Relaxed structures: Fm-3m Ir(111) on Ibam V6Si5(010)

11 cells of Ir(111) on 2 of V6Si5(010), with [2-31] along [100]; the film is strained by +4.9% and −2.8% in the plane and −0.4% along its normal. The learned potential PET-MAD placed the film on the substrate, for up to three pairs of terminations. DFT then relaxed up to 6 Å on each side of the interface, with the rest of the substrate held and the rest of the film rigid, and the same atoms of each slab alone.

The interface (Ir66Si40V48), relaxed in r2SCAN+rVV10:
154
Lattice="0 7.4382 0 -9.5859 0 0 0 0 40.96" pbc="T T F"
Si -8.388 7.432 6.76
Si -5.992 7.436 6.751
Si -3.595 7.432 6.76
Si -1.199 7.436 6.751
Si -9.576 2.902 7.262
Si -4.783 2.902 7.262
Si -7.202 4.533 7.262
Si -2.409 4.533 7.262
V -7.185 1.952 7.456
V -2.392 1.952 7.456
V -4.801 5.478 7.457
V -0.008 5.478 7.457
V -9.584 0.916 8.822
V -4.791 0.916 8.822
V -7.188 6.521 8.824
V -2.395 6.521 8.824
V -8.387 3.721 9.337
V -5.99 3.719 9.329
V -3.594 3.721 9.337
V -1.197 3.719 9.329
Si -7.19 1.528 9.82
Si -2.397 1.528 9.82
Si -4.793 5.909 9.82
Si -0.001 5.909 9.82
Si -4.792 2.245 10.956
Si 0.001 2.245 10.956
Si -7.188 5.193 10.958
Si -2.395 5.193 10.958
V -8.389 0 11.341
V -5.99 0.001 11.342
V -3.596 0 11.341
V -1.197 0.001 11.342
V -7.189 2.871 12.068
V -2.397 2.871 12.068
V -4.793 4.567 12.068
V 0 4.567 12.068
Si -7.189 0.666 13.327
Si -2.397 0.666 13.327
V -4.793 1.837 13.298
V 0 1.837 13.298
V -7.189 5.601 13.298
V -2.397 5.601 13.298
Si -4.793 6.773 13.327
Si 0 6.773 13.327
Si -8.388 3.719 14.33
Si -5.991 3.719 14.33
Si -3.595 3.719 14.33
Si -1.198 3.719 14.33
Si -4.793 0.666 15.332
Si 0 0.666 15.332
Si -7.189 6.773 15.332
Si -2.397 6.773 15.332
V -7.189 1.837 15.361
V -2.397 1.837 15.361
V -4.793 5.601 15.361
V 0 5.601 15.361
V -9.585 2.876 16.611
V -4.805 2.873 16.566
V -7.193 4.556 16.578
V -2.393 4.559 16.569
V -8.39 0.007 17.328
V -1.196 0.007 17.322
V -5.997 7.433 17.322
V -3.595 7.431 17.305
Si -7.188 2.231 17.735
Si -2.407 2.24 17.708
Si -4.801 5.191 17.706
Si -0.004 5.209 17.718
Si -4.808 1.523 18.812
Si -2.388 5.914 18.821
Si -9.576 1.498 18.896
Si -7.205 5.938 18.87
V -8.402 3.72 19.316
V -3.599 3.73 19.312
V -1.198 3.713 19.317
V -5.994 3.732 19.353
V -2.421 0.826 19.867
V -7.175 0.872 19.917
V -4.784 6.566 19.857
V 0 6.572 19.852
V -4.787 1.76 21.18
V -0.123 2.047 21.238
V -7.099 5.495 21.228
V -2.41 5.644 21.193
Si -2.535 2.876 21.33
Si -7.176 2.949 21.375
Si -4.676 4.451 21.418
Si -0.056 4.623 21.366
Ir -2.354 0.532 22.334
Ir -5.123 7.005 22.284
Ir -6.616 1.642 23.211
Ir -8.421 3.847 23.214
Ir -0.657 6.088 23.2
Ir -4.044 2.607 23.328
Ir -1.478 3.401 23.296
Ir -7.583 6.662 23.283
Ir -9.377 1.159 23.375
Ir -5.889 4.584 23.411
Ir -3.321 5.43 23.406
Ir -0.852 0.123 25.535
Ir -5.178 1.447 25.489
Ir -2.592 2.13 25.491
Ir -9.579 2.8 25.505
Ir -6.964 3.428 25.512
Ir -1.74 4.915 25.489
Ir -8.684 5.517 25.469
Ir -6.067 6.26 25.496
Ir -3.443 6.936 25.521
Ir -7.807 0.828 25.557
Ir -4.362 4.155 25.559
Ir -6.336 0.33 27.706
Ir -3.722 1.027 27.697
Ir -1.107 1.675 27.707
Ir -8.09 2.374 27.707
Ir -5.474 3.024 27.703
Ir -2.842 3.726 27.683
Ir -0.241 4.406 27.682
Ir -7.206 5.054 27.668
Ir -4.594 5.763 27.688
Ir -1.987 6.432 27.702
Ir -8.955 7.065 27.687
Ir -2.24 0.553 29.894
Ir -9.211 1.229 29.894
Ir -6.597 1.905 29.894
Ir -3.983 2.581 29.894
Ir -1.369 3.257 29.894
Ir -8.34 3.934 29.894
Ir -5.726 4.61 29.894
Ir -3.111 5.286 29.894
Ir -0.497 5.962 29.894
Ir -7.469 6.638 29.894
Ir -4.854 7.315 29.894
Ir -0.753 0.096 32.081
Ir -7.725 0.772 32.081
Ir -5.111 1.448 32.081
Ir -2.496 2.124 32.081
Ir -9.468 2.8 32.081
Ir -6.854 3.477 32.081
Ir -4.239 4.153 32.081
Ir -1.625 4.829 32.081
Ir -8.596 5.505 32.081
Ir -5.982 6.181 32.081
Ir -3.368 6.858 32.081
Ir -6.236 0.313 34.224
Ir -3.622 0.989 34.224
Ir -1.008 1.666 34.224
Ir -7.979 2.342 34.224
Ir -5.365 3.018 34.224
Ir -2.751 3.694 34.224
Ir -0.136 4.37 34.224
Ir -7.108 5.047 34.224
Ir -4.494 5.723 34.224
Ir -1.879 6.399 34.224
Ir -8.851 7.075 34.224

The strained slab of Fm-3m Ir(111) alone (Ir66), relaxed in r2SCAN+rVV10:
66
Lattice="0 7.4382 0 -9.5859 0 0 0 0 24" pbc="T T F"
Ir -2.382 0.586 6.574
Ir -9.354 1.262 6.574
Ir -6.739 1.938 6.574
Ir -4.125 2.615 6.574
Ir -1.51 3.291 6.574
Ir -8.482 3.967 6.574
Ir -5.868 4.643 6.574
Ir -3.253 5.319 6.574
Ir -0.639 5.996 6.574
Ir -7.611 6.672 6.574
Ir -4.996 7.348 6.574
Ir -0.882 0.127 8.713
Ir -7.853 0.804 8.713
Ir -5.239 1.48 8.713
Ir -2.625 2.156 8.713
Ir -0.01 2.832 8.713
Ir -6.982 3.508 8.713
Ir -4.368 4.184 8.713
Ir -1.753 4.861 8.713
Ir -8.725 5.537 8.713
Ir -6.111 6.213 8.713
Ir -3.496 6.889 8.713
Ir -6.376 0.357 10.908
Ir -3.761 1.033 10.908
Ir -1.147 1.71 10.908
Ir -8.118 2.386 10.908
Ir -5.504 3.062 10.908
Ir -2.89 3.738 10.908
Ir -0.276 4.414 10.908
Ir -7.247 5.09 10.908
Ir -4.633 5.767 10.908
Ir -2.018 6.443 10.908
Ir -8.99 7.119 10.908
Ir -2.268 0.568 13.111
Ir -9.239 1.244 13.111
Ir -6.625 1.921 13.111
Ir -4.011 2.597 13.111
Ir -1.396 3.273 13.111
Ir -8.368 3.949 13.111
Ir -5.753 4.625 13.111
Ir -3.139 5.302 13.111
Ir -0.525 5.978 13.111
Ir -7.496 6.654 13.111
Ir -4.882 7.33 13.111
Ir -0.781 0.111 15.297
Ir -7.753 0.787 15.297
Ir -5.138 1.464 15.297
Ir -2.524 2.14 15.297
Ir -9.495 2.816 15.297
Ir -6.881 3.492 15.297
Ir -4.267 4.168 15.297
Ir -1.653 4.845 15.297
Ir -8.624 5.521 15.297
Ir -6.01 6.197 15.297
Ir -3.395 6.873 15.297
Ir -6.264 0.329 17.441
Ir -3.65 1.005 17.441
Ir -1.035 1.681 17.441
Ir -8.007 2.357 17.441
Ir -5.393 3.034 17.441
Ir -2.778 3.71 17.441
Ir -0.164 4.386 17.441
Ir -7.135 5.062 17.441
Ir -4.521 5.738 17.441
Ir -1.907 6.415 17.441
Ir -8.878 7.091 17.441

The interface (Ir66Si40V48), relaxed in r2SCAN+rVV10:
154
Lattice="0 7.4382 0 -9.5859 0 0 0 0 40.96" pbc="T T F"
Si -8.38 7.424 6.693
Si -3.587 7.424 6.693
Si -9.376 2.88 7.145
Si -4.583 2.88 7.145
Si -7.405 4.568 7.143
Si -2.612 4.568 7.143
V -7.005 1.919 7.345
V -2.212 1.919 7.345
V -4.99 5.519 7.349
V -0.197 5.519 7.349
V -4.834 0.894 8.712
V -0.041 0.894 8.712
V -7.144 6.542 8.72
V -2.351 6.542 8.72
V -5.991 3.72 9.134
V -1.198 3.72 9.134
V -8.387 3.722 9.267
V -3.594 3.722 9.267
Si -7.196 1.529 9.692
Si -2.403 1.529 9.692
Si -9.581 5.91 9.694
Si -4.788 5.91 9.694
Si -4.809 2.245 10.832
Si -0.016 2.245 10.832
Si -7.172 5.192 10.837
Si -2.379 5.192 10.837
V -8.388 0.001 11.217
V -5.99 0.001 11.221
V -3.595 0.001 11.217
V -1.198 0.001 11.221
V -7.189 2.871 11.948
V -2.397 2.871 11.948
V -4.793 4.567 11.948
V 0 4.567 11.948
Si -7.189 0.666 13.207
Si -2.397 0.666 13.207
V -4.793 1.837 13.178
V 0 1.837 13.178
V -7.189 5.601 13.178
V -2.397 5.601 13.178
Si -4.793 6.773 13.207
Si 0 6.773 13.207
Si -8.388 3.719 14.209
Si -5.991 3.719 14.209
Si -3.595 3.719 14.209
Si -1.198 3.719 14.209
Si -4.793 0.666 15.212
Si 0 0.666 15.212
V -7.189 1.837 15.241
V -2.397 1.837 15.241
V -4.793 5.601 15.241
V 0 5.601 15.241
Si -7.189 6.773 15.212
Si -2.397 6.773 15.212
V -4.786 2.872 16.451
V -0.005 2.853 16.455
V -7.185 4.591 16.458
V -2.4 4.567 16.456
V -8.388 0 17.215
V -5.997 0.008 17.199
V -3.594 0.002 17.198
V -1.19 7.434 17.199
Si -2.397 2.247 17.6
Si -7.213 2.287 17.576
Si -9.562 5.158 17.585
Si -4.789 5.195 17.6
Si -4.796 1.537 18.694
Si -0.021 1.542 18.736
Si -7.168 5.897 18.732
Si -2.385 5.904 18.695
V -5.984 3.714 19.219
V -3.591 3.721 19.242
V -1.203 3.725 19.23
V -8.386 3.717 19.316
V -7.254 0.897 19.629
V -2.483 0.886 19.727
V -9.513 6.549 19.653
V -4.694 6.558 19.731
V -4.554 1.991 21.04
V -2.622 5.434 21.038
V -9.308 1.841 21.149
V -7.461 5.595 21.14
Si -2.19 2.808 21.337
Si -4.996 4.618 21.317
Si -6.979 2.879 21.351
Si -0.203 4.546 21.37
Si -5.97 0.141 21.553
Si -1.258 7.32 21.591
Ir -2.764 1.053 23.14
Ir -3.592 3.718 23.094
Ir -4.41 6.376 23.06
Ir -0.913 3.055 23.317
Ir -6.261 4.375 23.312
Ir -5.351 1.697 23.397
Ir -7.966 2.304 23.41
Ir -8.781 5.117 23.419
Ir -1.814 5.721 23.402
Ir -0.046 0.34 23.464
Ir -7.085 7.047 23.463
Ir -4.214 0.533 25.5
Ir -2.482 2.564 25.505
Ir -3.349 5.299 25.525
Ir -6.83 1.234 25.617
Ir -9.457 1.915 25.625
Ir -5.083 3.273 25.557
Ir -7.711 3.914 25.593
Ir -0.738 4.584 25.594
Ir -5.946 5.921 25.579
Ir -8.581 6.632 25.644
Ir -1.614 7.323 25.573
Ir -3.958 2.096 27.727
Ir -2.231 4.127 27.74
Ir -3.09 6.848 27.739
Ir -5.688 0.069 27.751
Ir -8.317 0.751 27.785
Ir -1.356 1.442 27.762
Ir -6.564 2.789 27.765
Ir -9.189 3.461 27.776
Ir -4.821 4.819 27.754
Ir -7.429 5.477 27.77
Ir -0.482 6.156 27.768
Ir -0.21 0.299 29.958
Ir -2.824 0.976 29.958
Ir -5.438 1.652 29.958
Ir -8.053 2.328 29.958
Ir -1.081 3.004 29.958
Ir -3.695 3.68 29.958
Ir -6.31 4.357 29.958
Ir -8.924 5.033 29.958
Ir -1.952 5.709 29.958
Ir -4.567 6.385 29.958
Ir -7.181 7.061 29.958
Ir -4.311 0.519 32.145
Ir -6.925 1.195 32.145
Ir -9.539 1.871 32.145
Ir -2.568 2.547 32.145
Ir -5.182 3.224 32.145
Ir -7.796 3.9 32.145
Ir -0.825 4.576 32.145
Ir -3.439 5.252 32.145
Ir -6.053 5.928 32.145
Ir -8.668 6.605 32.145
Ir -1.696 7.281 32.145
Ir -5.799 0.06 34.289
Ir -8.413 0.736 34.289
Ir -1.442 1.413 34.289
Ir -4.056 2.089 34.289
Ir -6.67 2.765 34.289
Ir -9.285 3.441 34.289
Ir -2.313 4.117 34.289
Ir -4.928 4.794 34.289
Ir -7.542 5.47 34.289
Ir -0.57 6.146 34.289
Ir -3.185 6.822 34.289

The interface (Ir66Si40V48), relaxed in r2SCAN+rVV10:
154
Lattice="0 7.4382 0 -9.5859 0 0 0 0 40.32" pbc="T T F"
Si -4.814 2.871 6.516
Si -0.021 2.871 6.516
Si -7.17 4.57 6.515
Si -2.377 4.57 6.515
V -7.204 1.885 6.768
V -2.411 1.885 6.768
V -9.569 5.549 6.765
V -4.776 5.549 6.765
V -4.794 0.887 8.062
V -0.001 0.887 8.062
V -7.191 6.549 8.063
V -2.398 6.549 8.063
V -8.385 3.719 8.559
V -5.99 3.718 8.573
V -3.592 3.719 8.559
V -1.197 3.718 8.573
Si -7.191 1.514 9.074
Si -2.398 1.514 9.074
Si -4.793 5.923 9.072
Si 0 5.923 9.072
Si -9.582 2.24 10.197
Si -4.789 2.24 10.197
Si -7.19 5.196 10.199
Si -2.397 5.196 10.199
V -8.388 7.437 10.589
V -5.991 7.437 10.589
V -3.595 7.437 10.589
V -1.198 7.437 10.589
V -7.188 2.872 11.342
V -2.395 2.872 11.342
V -9.585 4.564 11.344
V -4.792 4.564 11.344
V -4.793 1.837 12.541
V 0 1.837 12.541
V -7.189 5.601 12.541
V -2.397 5.601 12.541
Si -7.189 0.666 12.57
Si -2.397 0.666 12.57
Si -4.793 6.773 12.57
Si 0 6.773 12.57
Si -8.388 3.719 13.573
Si -5.991 3.719 13.573
Si -3.595 3.719 13.573
Si -1.198 3.719 13.573
Si -4.793 0.666 14.576
Si 0 0.666 14.576
V -7.189 1.837 14.605
V -2.397 1.837 14.605
V -4.793 5.601 14.605
V 0 5.601 14.605
Si -7.189 6.773 14.576
Si -2.397 6.773 14.576
V -4.793 2.871 15.835
V 0 2.871 15.835
V -7.189 4.567 15.835
V -2.397 4.567 15.835
V -8.387 0.004 16.563
V -1.202 0.003 16.554
V -5.987 7.432 16.566
V -3.601 7.432 16.561
Si -7.169 2.264 16.958
Si -2.417 2.259 16.96
Si -4.796 5.161 16.961
Si -0.001 5.187 16.955
Si -4.799 1.531 18.104
Si -0.02 1.544 18.071
Si -7.184 5.9 18.095
Si -2.4 5.901 18.075
V -8.388 3.714 18.586
V -3.602 3.721 18.642
V -1.206 3.726 18.599
V -5.992 3.721 18.693
V -7.202 0.899 19.037
V -4.77 6.511 19.05
V -2.413 0.863 19.065
V -0.02 6.571 19.051
V -0.045 2.132 20.443
V -4.85 1.921 20.531
V -7.157 5.362 20.492
V -2.292 5.395 20.451
Si -7.208 2.825 20.716
Si -2.539 2.773 20.689
Si -9.567 4.658 20.683
Si -4.673 4.535 20.831
Si -8.434 0.088 20.972
Si -6.052 7.362 21.005
Si -1.216 0.135 21.089
Si -3.579 7.279 21.105
Ir -1.382 3.427 22.597
Ir -8.332 4.031 22.574
Ir -3.972 2.791 22.767
Ir -0.589 6.022 22.776
Ir -9.249 1.383 22.9
Ir -6.552 2.127 22.896
Ir -5.788 4.76 22.92
Ir -3.198 5.425 22.871
Ir -7.497 6.715 22.906
Ir -4.884 0.127 23.002
Ir -2.283 0.739 23.064
Ir -0.766 0.28 25.146
Ir -7.737 0.965 25.092
Ir -2.484 2.378 25.111
Ir -9.475 2.992 25.07
Ir -6.884 3.648 25.109
Ir -4.268 4.316 25.118
Ir -1.658 4.99 25.087
Ir -8.644 5.659 25.104
Ir -6.013 6.329 25.146
Ir -5.103 1.682 25.15
Ir -3.398 6.991 25.163
Ir -6.257 0.481 27.292
Ir -3.633 1.168 27.293
Ir -1.025 1.841 27.289
Ir -8.007 2.51 27.287
Ir -5.395 3.192 27.314
Ir -2.768 3.872 27.307
Ir -0.168 4.529 27.29
Ir -7.146 5.204 27.299
Ir -4.525 5.882 27.313
Ir -1.904 6.557 27.301
Ir -8.87 7.24 27.288
Ir -4.78 0.024 29.498
Ir -2.166 0.701 29.498
Ir -9.137 1.377 29.498
Ir -6.523 2.053 29.498
Ir -3.909 2.729 29.498
Ir -1.294 3.405 29.498
Ir -8.266 4.082 29.498
Ir -5.652 4.758 29.498
Ir -3.037 5.434 29.498
Ir -0.423 6.11 29.498
Ir -7.395 6.786 29.498
Ir -0.679 0.244 31.685
Ir -7.651 0.92 31.685
Ir -5.037 1.596 31.685
Ir -2.422 2.272 31.685
Ir -9.394 2.948 31.685
Ir -6.779 3.625 31.685
Ir -4.165 4.301 31.685
Ir -1.551 4.977 31.685
Ir -8.522 5.653 31.685
Ir -5.908 6.329 31.685
Ir -3.294 7.006 31.685
Ir -6.162 0.461 33.829
Ir -3.548 1.137 33.829
Ir -0.934 1.814 33.829
Ir -7.905 2.49 33.829
Ir -5.291 3.166 33.829
Ir -2.677 3.842 33.829
Ir -0.062 4.518 33.829
Ir -7.034 5.195 33.829
Ir -4.42 5.871 33.829
Ir -1.805 6.547 33.829
Ir -8.777 7.223 33.829
